Relaxed surfaces of Ni7Pd2B8 (C2/m)

Miller indices refer to the conventional cell with roughly a = 9.6 Å, b = 3.0 Å, c = 20.9 Å, beta = 88.0°. A slab's termination, or an adsorbate's site, needn't be the most stable one. Unless it was free, the lattice is the bulk crystal's, which may come from another functional.

A (001) slab (16 B, 14 Ni and 4 Pd atoms), relaxed in r2SCAN:
34
Lattice="2.9415 0 0 -1.4707 4.8063 0 0 0 33.2116" pbc="T T F"
Pd 0 1.517 7.247
Pd 0 4.113 7.569
B 1.471 2.786 8.319
B 1.471 1.036 8.849
Ni 1.471 4.399 9.75
Ni 0 2.266 9.898
B 1.471 0.872 10.635
B 0 3.947 11.181
Ni 1.471 2.526 11.979
Ni 0 0.388 12.152
B 0 3.769 12.943
B 0 2.037 13.457
Ni 1.471 0.615 14.238
Ni 1.471 3.276 14.423
B 0 1.851 15.221
B 0 0.123 15.726
Ni 0 3.504 16.506
Ni 1.471 1.361 16.705
B 1.471 4.743 17.485
B 1.471 3.014 17.991
Ni 0 1.589 18.789
Ni 0 4.25 18.973
B 1.471 2.828 19.755
B 1.471 1.097 20.268
Ni 1.471 4.477 21.059
Ni 0 2.339 21.232
B 1.471 0.919 22.03
B 0 3.993 22.577
Ni 1.471 2.6 23.313
Ni 0 0.466 23.462
B 0 3.829 24.362
B 0 2.079 24.893
Pd 1.471 0.753 25.643
Pd 1.471 3.348 25.965

A (001) slab with H added as an adsorbate (48 B, 1 H, 42 Ni and 12 Pd atoms), relaxed in r2SCAN with the first 51 atoms held:
103
Lattice="-4.4122 4.8063 0 -4.4122 -4.8063 0 0 0 33.2116" pbc="T T F"
Pd -4.412 -3.289 5.997
Pd -5.883 1.517 5.997
Pd -2.941 1.517 5.997
Pd -7.354 -0.694 6.319
Pd -4.412 -0.694 6.319
Pd -1.471 -0.694 6.319
B -5.883 -2.02 7.069
B -2.941 -2.02 7.069
B -4.412 2.786 7.069
B -7.354 1.036 7.599
B -4.412 1.036 7.599
B -1.471 1.036 7.599
Ni -5.883 -0.407 8.5
Ni -2.941 -0.407 8.5
Ni -4.412 4.399 8.5
Ni -4.412 -2.541 8.648
Ni -5.883 2.266 8.648
Ni -2.941 2.266 8.648
B -7.354 0.872 9.385
B -4.412 0.872 9.385
B -1.471 0.872 9.385
B -7.354 -0.86 9.931
B -4.412 -0.86 9.931
B -1.471 -0.86 9.931
Ni -5.883 -2.28 10.729
Ni -2.941 -2.28 10.729
Ni -4.412 2.526 10.729
Ni -4.412 -4.418 10.902
Ni -5.883 0.388 10.902
Ni -2.941 0.388 10.902
B -7.354 -1.038 11.693
B -4.412 -1.038 11.693
B -1.471 -1.038 11.693
B -4.412 -2.769 12.207
B -5.883 2.037 12.207
B -2.941 2.037 12.207
Ni -7.354 0.615 12.988
Ni -4.412 0.615 12.988
Ni -1.471 0.615 12.988
Ni -5.883 -1.53 13.173
Ni -2.941 -1.53 13.173
Ni -4.412 3.276 13.173
B -4.412 -2.955 13.971
B -5.883 1.851 13.971
B -2.941 1.851 13.971
B -4.412 -4.684 14.476
B -5.883 0.123 14.476
B -2.941 0.123 14.476
Ni -7.354 -1.302 15.256
Ni -4.412 -1.302 15.256
Ni -1.471 -1.302 15.256
Ni -7.353 1.364 15.452
Ni -4.412 1.364 15.452
Ni -1.471 1.364 15.452
B -5.883 -0.06 16.235
B -2.941 -0.06 16.235
B -4.412 4.746 16.236
B -5.884 -1.789 16.738
B -2.941 -1.789 16.738
B -4.412 3.017 16.739
Ni -4.412 -3.212 17.53
Ni -5.883 1.593 17.533
Ni -2.942 1.593 17.533
Ni -7.353 -0.55 17.721
Ni -4.412 -0.55 17.72
Ni -1.471 -0.55 17.721
B -5.884 -1.971 18.5
B -2.94 -1.971 18.5
B -4.412 2.832 18.501
B -7.351 1.103 19.005
B -4.412 1.103 19.017
B -1.473 1.103 19.005
Ni -5.882 -0.322 19.805
Ni -2.942 -0.322 19.805
Ni -4.412 4.481 19.801
Ni -4.412 -2.457 19.969
Ni -5.884 2.347 19.984
Ni -2.941 2.347 19.984
B -7.354 0.926 20.763
B -4.412 0.935 20.784
B -1.47 0.926 20.763
B -7.357 -0.811 21.315
B -4.412 -0.788 21.318
B -1.468 -0.811 21.315
Ni -5.863 -2.2 22.048
Ni -2.962 -2.2 22.048
Ni -4.412 2.612 22.081
Ni -4.412 -4.334 22.174
Ni -5.911 0.464 22.218
Ni -2.913 0.464 22.218
B -7.343 -0.988 23.103
B -1.482 -0.988 23.103
B -4.412 -0.936 23.101
B -4.412 -2.693 23.587
B -5.901 2.091 23.644
B -2.923 2.091 23.644
Pd -7.384 0.766 24.402
Pd -4.412 0.786 24.372
Pd -1.441 0.766 24.402
Pd -5.863 -1.437 24.699
Pd -2.961 -1.437 24.699
Pd -4.412 3.353 24.751
H -4.412 -4.66 25.523

A (001) slab with H added as an adsorbate (48 B, 1 H, 42 Ni and 12 Pd atoms), relaxed in r2SCAN with the first 51 atoms held:
103
Lattice="-4.4122 4.8063 0 -4.4122 -4.8063 0 0 0 33.2116" pbc="T T F"
Pd -4.412 -3.289 5.997
Pd -5.883 1.517 5.997
Pd -2.941 1.517 5.997
Pd -7.354 -0.694 6.319
Pd -4.412 -0.694 6.319
Pd -1.471 -0.694 6.319
B -5.883 -2.02 7.069
B -2.941 -2.02 7.069
B -4.412 2.786 7.069
B -7.354 1.036 7.599
B -4.412 1.036 7.599
B -1.471 1.036 7.599
Ni -5.883 -0.407 8.5
Ni -2.941 -0.407 8.5
Ni -4.412 4.399 8.5
Ni -4.412 -2.541 8.648
Ni -5.883 2.266 8.648
Ni -2.941 2.266 8.648
B -7.354 0.872 9.385
B -4.412 0.872 9.385
B -1.471 0.872 9.385
B -7.354 -0.86 9.931
B -4.412 -0.86 9.931
B -1.471 -0.86 9.931
Ni -5.883 -2.28 10.729
Ni -2.941 -2.28 10.729
Ni -4.412 2.526 10.729
Ni -4.412 -4.418 10.902
Ni -5.883 0.388 10.902
Ni -2.941 0.388 10.902
B -7.354 -1.038 11.693
B -4.412 -1.038 11.693
B -1.471 -1.038 11.693
B -4.412 -2.769 12.207
B -5.883 2.037 12.207
B -2.941 2.037 12.207
Ni -7.354 0.615 12.988
Ni -4.412 0.615 12.988
Ni -1.471 0.615 12.988
Ni -5.883 -1.53 13.173
Ni -2.941 -1.53 13.173
Ni -4.412 3.276 13.173
B -4.412 -2.955 13.971
B -5.883 1.851 13.971
B -2.941 1.851 13.971
B -4.412 -4.684 14.476
B -5.883 0.123 14.476
B -2.941 0.123 14.476
Ni -7.354 -1.302 15.256
Ni -4.412 -1.302 15.256
Ni -1.471 -1.302 15.256
Ni -7.354 1.365 15.456
Ni -4.412 1.365 15.452
Ni -1.47 1.365 15.452
B -5.883 -0.059 16.235
B -2.941 -0.059 16.235
B -4.412 4.747 16.235
B -5.885 -1.789 16.74
B -2.941 -1.789 16.737
B -4.41 3.017 16.74
Ni -4.413 -3.211 17.534
Ni -5.882 1.595 17.534
Ni -2.941 1.593 17.531
Ni -7.354 -0.546 17.72
Ni -4.412 -0.548 17.718
Ni -1.471 -0.548 17.718
B -5.885 -1.97 18.504
B -2.941 -1.969 18.5
B -4.41 2.836 18.504
B -7.354 1.106 19.006
B -4.41 1.105 19.011
B -1.473 1.105 19.011
Ni -5.883 -0.322 19.801
Ni -2.941 -0.324 19.798
Ni -4.412 4.484 19.801
Ni -4.413 -2.455 19.982
Ni -5.882 2.351 19.982
Ni -2.941 2.352 19.991
B -7.354 0.938 20.766
B -4.41 0.925 20.77
B -1.473 0.925 20.77
B -7.354 -0.799 21.29
B -4.41 -0.802 21.322
B -1.473 -0.802 21.322
Ni -5.88 -2.199 22.085
Ni -2.941 -2.191 22.071
Ni -4.415 2.607 22.085
Ni -4.402 -4.329 22.194
Ni -5.894 0.478 22.194
Ni -2.941 0.475 22.199
B -7.354 -0.964 23.06
B -4.412 -0.972 23.11
B -1.471 -0.972 23.11
B -2.941 2.041 23.588
B -4.408 -2.695 23.657
B -5.888 2.112 23.657
Pd -4.423 0.749 24.38
Pd -1.46 0.749 24.38
Pd -7.354 0.761 24.404
Pd -5.954 -1.456 24.721
Pd -2.941 -1.444 24.741
Pd -4.341 3.35 24.721
H -7.354 -0.859 25.742

A (001) slab with H added as an adsorbate (48 B, 1 H, 42 Ni and 12 Pd atoms), relaxed in r2SCAN with the first 51 atoms held:
103
Lattice="-4.4122 4.8063 0 -4.4122 -4.8063 0 0 0 33.2116" pbc="T T F"
Pd -4.412 -3.289 5.997
Pd -5.883 1.517 5.997
Pd -2.941 1.517 5.997
Pd -7.354 -0.694 6.319
Pd -4.412 -0.694 6.319
Pd -1.471 -0.694 6.319
B -5.883 -2.02 7.069
B -2.941 -2.02 7.069
B -4.412 2.786 7.069
B -7.354 1.036 7.599
B -4.412 1.036 7.599
B -1.471 1.036 7.599
Ni -5.883 -0.407 8.5
Ni -2.941 -0.407 8.5
Ni -4.412 4.399 8.5
Ni -4.412 -2.541 8.648
Ni -5.883 2.266 8.648
Ni -2.941 2.266 8.648
B -7.354 0.872 9.385
B -4.412 0.872 9.385
B -1.471 0.872 9.385
B -7.354 -0.86 9.931
B -4.412 -0.86 9.931
B -1.471 -0.86 9.931
Ni -5.883 -2.28 10.729
Ni -2.941 -2.28 10.729
Ni -4.412 2.526 10.729
Ni -4.412 -4.418 10.902
Ni -5.883 0.388 10.902
Ni -2.941 0.388 10.902
B -7.354 -1.038 11.693
B -4.412 -1.038 11.693
B -1.471 -1.038 11.693
B -4.412 -2.769 12.207
B -5.883 2.037 12.207
B -2.941 2.037 12.207
Ni -7.354 0.615 12.988
Ni -4.412 0.615 12.988
Ni -1.471 0.615 12.988
Ni -5.883 -1.53 13.173
Ni -2.941 -1.53 13.173
Ni -4.412 3.276 13.173
B -4.412 -2.955 13.971
B -5.883 1.851 13.971
B -2.941 1.851 13.971
B -4.412 -4.684 14.476
B -5.883 0.123 14.476
B -2.941 0.123 14.476
Ni -7.354 -1.302 15.256
Ni -4.412 -1.302 15.256
Ni -1.471 -1.302 15.256
Ni -7.354 1.366 15.452
Ni -4.413 1.365 15.455
Ni -1.47 1.365 15.455
B -5.883 -0.057 16.236
B -2.941 -0.058 16.234
B -4.412 4.75 16.236
B -5.883 -1.788 16.737
B -2.941 -1.787 16.738
B -4.412 3.019 16.737
Ni -4.412 -3.208 17.531
Ni -5.884 1.598 17.531
Ni -2.941 1.595 17.531
Ni -7.354 -0.547 17.72
Ni -4.414 -0.545 17.719
Ni -1.469 -0.545 17.719
B -5.882 -1.967 18.5
B -2.941 -1.965 18.503
B -4.413 2.839 18.5
B -7.354 1.109 19.007
B -4.415 1.107 19.01
B -1.468 1.107 19.01
Ni -5.886 -0.316 19.803
Ni -2.941 -0.317 19.793
Ni -4.409 4.49 19.803
Ni -4.41 -2.451 19.985
Ni -5.885 2.355 19.985
Ni -2.941 2.355 19.963
B -7.354 0.938 20.765
B -4.421 0.935 20.77
B -1.462 0.935 20.77
B -7.354 -0.807 21.317
B -4.422 -0.789 21.315
B -1.461 -0.789 21.315
Ni -5.901 -2.192 22.048
Ni -4.394 2.614 22.048
Ni -2.941 -2.175 22.08
Ni -4.378 -4.322 22.211
Ni -5.917 0.485 22.211
Ni -2.941 0.48 22.176
B -4.411 -0.963 23.084
B -1.472 -0.963 23.084
B -7.354 -0.946 23.132
B -4.382 -2.684 23.648
B -5.914 2.123 23.648
B -2.941 2.107 23.597
Pd -4.388 0.764 24.33
Pd -1.495 0.764 24.33
Pd -7.354 0.804 24.457
Pd -5.873 -1.44 24.697
Pd -4.422 3.366 24.697
Pd -2.941 -1.461 24.876
H -2.941 -2.927 25.86

A (001) slab with S added as an adsorbate (48 B, 42 Ni, 12 Pd and 1 S atoms), relaxed in r2SCAN with the first 51 atoms held:
103
Lattice="-4.4122 4.8063 0 -4.4122 -4.8063 0 0 0 33.2116" pbc="T T F"
Pd -4.412 -3.289 5.997
Pd -5.883 1.517 5.997
Pd -2.941 1.517 5.997
Pd -7.354 -0.694 6.319
Pd -4.412 -0.694 6.319
Pd -1.471 -0.694 6.319
B -5.883 -2.02 7.069
B -2.941 -2.02 7.069
B -4.412 2.786 7.069
B -7.354 1.036 7.599
B -4.412 1.036 7.599
B -1.471 1.036 7.599
Ni -5.883 -0.407 8.5
Ni -2.941 -0.407 8.5
Ni -4.412 4.399 8.5
Ni -4.412 -2.541 8.648
Ni -5.883 2.266 8.648
Ni -2.941 2.266 8.648
B -7.354 0.872 9.385
B -4.412 0.872 9.385
B -1.471 0.872 9.385
B -7.354 -0.86 9.931
B -4.412 -0.86 9.931
B -1.471 -0.86 9.931
Ni -5.883 -2.28 10.729
Ni -2.941 -2.28 10.729
Ni -4.412 2.526 10.729
Ni -4.412 -4.418 10.902
Ni -5.883 0.388 10.902
Ni -2.941 0.388 10.902
B -7.354 -1.038 11.693
B -4.412 -1.038 11.693
B -1.471 -1.038 11.693
B -4.412 -2.769 12.207
B -5.883 2.037 12.207
B -2.941 2.037 12.207
Ni -7.354 0.615 12.988
Ni -4.412 0.615 12.988
Ni -1.471 0.615 12.988
Ni -5.883 -1.53 13.173
Ni -2.941 -1.53 13.173
Ni -4.412 3.276 13.173
B -4.412 -2.955 13.971
B -5.883 1.851 13.971
B -2.941 1.851 13.971
B -4.412 -4.684 14.476
B -5.883 0.123 14.476
B -2.941 0.123 14.476
Ni -7.354 -1.302 15.256
Ni -4.412 -1.302 15.256
Ni -1.471 -1.302 15.256
Ni -7.354 1.365 15.456
Ni -4.412 1.365 15.453
Ni -1.471 1.365 15.456
B -5.884 -0.058 16.235
B -2.94 -0.058 16.235
B -4.412 4.749 16.236
B -5.883 -1.788 16.739
B -2.942 -1.788 16.739
B -4.412 3.017 16.734
Ni -4.412 -3.208 17.533
Ni -5.883 1.594 17.533
Ni -2.941 1.594 17.533
Ni -7.356 -0.548 17.722
Ni -4.412 -0.546 17.716
Ni -1.469 -0.548 17.722
B -5.885 -1.966 18.504
B -2.94 -1.966 18.504
B -4.412 2.836 18.498
B -7.353 1.106 19.006
B -4.412 1.102 19.014
B -1.472 1.106 19.006
Ni -5.884 -0.32 19.803
Ni -2.94 -0.32 19.803
Ni -4.412 4.488 19.803
Ni -4.412 -2.455 19.988
Ni -5.879 2.35 19.973
Ni -2.945 2.35 19.973
B -7.351 0.929 20.764
B -4.412 0.934 20.78
B -1.473 0.929 20.764
B -7.365 -0.808 21.323
B -4.412 -0.788 21.313
B -1.459 -0.808 21.323
Ni -5.909 -2.198 22.053
Ni -2.915 -2.198 22.053
Ni -4.412 2.617 22.065
Ni -4.412 -4.314 22.179
Ni -5.914 0.458 22.217
Ni -2.91 0.458 22.217
B -7.32 -0.982 23.123
B -4.412 -1.004 23.068
B -1.504 -0.982 23.123
B -4.412 -2.68 23.559
B -5.898 2.091 23.65
B -2.926 2.091 23.65
Pd -4.412 0.716 24.32
Pd -7.35 0.743 24.388
Pd -1.474 0.743 24.388
Pd -4.412 3.322 24.736
Pd -5.911 -1.505 24.843
Pd -2.913 -1.505 24.843
S -4.412 -3.035 26.075

A (001) slab with S added as an adsorbate (48 B, 42 Ni, 12 Pd and 1 S atoms), relaxed in r2SCAN with the first 51 atoms held:
103
Lattice="-4.4122 4.8063 0 -4.4122 -4.8063 0 0 0 33.2116" pbc="T T F"
Pd -4.412 -3.289 5.997
Pd -5.883 1.517 5.997
Pd -2.941 1.517 5.997
Pd -7.354 -0.694 6.319
Pd -4.412 -0.694 6.319
Pd -1.471 -0.694 6.319
B -5.883 -2.02 7.069
B -2.941 -2.02 7.069
B -4.412 2.786 7.069
B -7.354 1.036 7.599
B -4.412 1.036 7.599
B -1.471 1.036 7.599
Ni -5.883 -0.407 8.5
Ni -2.941 -0.407 8.5
Ni -4.412 4.399 8.5
Ni -4.412 -2.541 8.648
Ni -5.883 2.266 8.648
Ni -2.941 2.266 8.648
B -7.354 0.872 9.385
B -4.412 0.872 9.385
B -1.471 0.872 9.385
B -7.354 -0.86 9.931
B -4.412 -0.86 9.931
B -1.471 -0.86 9.931
Ni -5.883 -2.28 10.729
Ni -2.941 -2.28 10.729
Ni -4.412 2.526 10.729
Ni -4.412 -4.418 10.902
Ni -5.883 0.388 10.902
Ni -2.941 0.388 10.902
B -7.354 -1.038 11.693
B -4.412 -1.038 11.693
B -1.471 -1.038 11.693
B -4.412 -2.769 12.207
B -5.883 2.037 12.207
B -2.941 2.037 12.207
Ni -7.354 0.615 12.988
Ni -4.412 0.615 12.988
Ni -1.471 0.615 12.988
Ni -5.883 -1.53 13.173
Ni -2.941 -1.53 13.173
Ni -4.412 3.276 13.173
B -4.412 -2.955 13.971
B -5.883 1.851 13.971
B -2.941 1.851 13.971
B -4.412 -4.684 14.476
B -5.883 0.123 14.476
B -2.941 0.123 14.476
Ni -7.354 -1.302 15.256
Ni -4.412 -1.302 15.256
Ni -1.471 -1.302 15.256
Ni -7.353 1.366 15.455
Ni -4.412 1.366 15.452
Ni -1.471 1.366 15.455
B -5.883 -0.057 16.236
B -2.942 -0.057 16.236
B -4.412 4.75 16.236
B -5.884 -1.787 16.737
B -2.94 -1.787 16.737
B -4.412 3.019 16.739
Ni -4.412 -3.209 17.53
Ni -5.882 1.596 17.531
Ni -2.943 1.596 17.531
Ni -7.354 -0.545 17.722
Ni -4.412 -0.545 17.719
Ni -1.471 -0.545 17.722
B -5.887 -1.964 18.501
B -2.938 -1.964 18.501
B -4.412 2.835 18.502
B -7.352 1.11 19.003
B -4.412 1.106 19.019
B -1.472 1.11 19.003
Ni -5.885 -0.321 19.809
Ni -2.94 -0.321 19.809
Ni -4.412 4.487 19.798
Ni -4.412 -2.451 19.963
Ni -5.883 2.354 19.982
Ni -2.941 2.354 19.982
B -7.362 0.929 20.758
B -4.412 0.934 20.78
B -1.463 0.929 20.758
B -7.359 -0.81 21.302
B -4.412 -0.784 21.326
B -1.465 -0.81 21.302
Ni -5.859 -2.204 22.051
Ni -2.965 -2.204 22.051
Ni -4.412 2.611 22.096
Ni -4.412 -4.337 22.19
Ni -5.919 0.471 22.203
Ni -2.905 0.471 22.203
B -7.306 -0.999 23.082
B -4.412 -0.954 23.107
B -1.518 -0.999 23.082
B -4.412 -2.704 23.585
B -5.888 2.076 23.619
B -2.936 2.076 23.619
Pd -7.307 0.727 24.391
Pd -1.518 0.727 24.391
Pd -4.412 0.752 24.366
Pd -5.864 -1.498 24.727
Pd -2.96 -1.498 24.727
Pd -4.412 3.359 24.73
S -4.412 -4.422 26.206

A (001) slab with S added as an adsorbate (48 B, 42 Ni, 12 Pd and 1 S atoms), relaxed in r2SCAN with the first 51 atoms held:
103
Lattice="-4.4122 4.8063 0 -4.4122 -4.8063 0 0 0 33.2116" pbc="T T F"
Pd -4.412 -3.289 5.997
Pd -5.883 1.517 5.997
Pd -2.941 1.517 5.997
Pd -7.354 -0.694 6.319
Pd -4.412 -0.694 6.319
Pd -1.471 -0.694 6.319
B -5.883 -2.02 7.069
B -2.941 -2.02 7.069
B -4.412 2.786 7.069
B -7.354 1.036 7.599
B -4.412 1.036 7.599
B -1.471 1.036 7.599
Ni -5.883 -0.407 8.5
Ni -2.941 -0.407 8.5
Ni -4.412 4.399 8.5
Ni -4.412 -2.541 8.648
Ni -5.883 2.266 8.648
Ni -2.941 2.266 8.648
B -7.354 0.872 9.385
B -4.412 0.872 9.385
B -1.471 0.872 9.385
B -7.354 -0.86 9.931
B -4.412 -0.86 9.931
B -1.471 -0.86 9.931
Ni -5.883 -2.28 10.729
Ni -2.941 -2.28 10.729
Ni -4.412 2.526 10.729
Ni -4.412 -4.418 10.902
Ni -5.883 0.388 10.902
Ni -2.941 0.388 10.902
B -7.354 -1.038 11.693
B -4.412 -1.038 11.693
B -1.471 -1.038 11.693
B -4.412 -2.769 12.207
B -5.883 2.037 12.207
B -2.941 2.037 12.207
Ni -7.354 0.615 12.988
Ni -4.412 0.615 12.988
Ni -1.471 0.615 12.988
Ni -5.883 -1.53 13.173
Ni -2.941 -1.53 13.173
Ni -4.412 3.276 13.173
B -4.412 -2.955 13.971
B -5.883 1.851 13.971
B -2.941 1.851 13.971
B -4.412 -4.684 14.476
B -5.883 0.123 14.476
B -2.941 0.123 14.476
Ni -7.354 -1.302 15.256
Ni -4.412 -1.302 15.256
Ni -1.471 -1.302 15.256
Ni -7.354 1.364 15.456
Ni -4.412 1.363 15.453
Ni -1.471 1.363 15.453
B -5.884 -0.061 16.237
B -2.941 -0.06 16.236
B -4.411 4.746 16.237
B -5.884 -1.792 16.74
B -2.941 -1.791 16.738
B -4.411 3.014 16.74
Ni -4.413 -3.214 17.532
Ni -5.883 1.592 17.532
Ni -2.941 1.59 17.534
Ni -7.354 -0.551 17.722
Ni -4.413 -0.551 17.718
Ni -1.47 -0.551 17.718
B -5.883 -1.976 18.504
B -2.941 -1.973 18.504
B -4.413 2.83 18.504
B -7.354 1.1 19.002
B -4.411 1.1 19.015
B -1.471 1.1 19.015
Ni -5.88 -0.333 19.804
Ni -2.941 -0.332 19.798
Ni -4.416 4.473 19.804
Ni -4.407 -2.462 19.987
Ni -5.888 2.344 19.987
Ni -2.941 2.346 19.988
B -7.354 0.921 20.752
B -4.41 0.92 20.771
B -1.473 0.92 20.771
B -7.354 -0.817 21.295
B -4.407 -0.811 21.324
B -1.475 -0.811 21.324
Ni -5.865 -2.209 22.092
Ni -2.941 -2.226 22.087
Ni -4.43 2.597 22.092
Ni -4.389 -4.342 22.186
Ni -5.906 0.464 22.186
Ni -2.941 0.463 22.197
B -7.354 -1.004 23.069
B -4.404 -0.983 23.108
B -1.479 -0.983 23.108
B -4.409 -2.712 23.628
B -2.941 2.048 23.566
B -5.886 2.094 23.628
Pd -7.354 0.723 24.425
Pd -4.411 0.752 24.365
Pd -1.472 0.752 24.365
Pd -2.941 -1.47 24.73
Pd -5.884 -1.471 24.765
Pd -4.411 3.336 24.765
S -7.354 -0.62 26.404
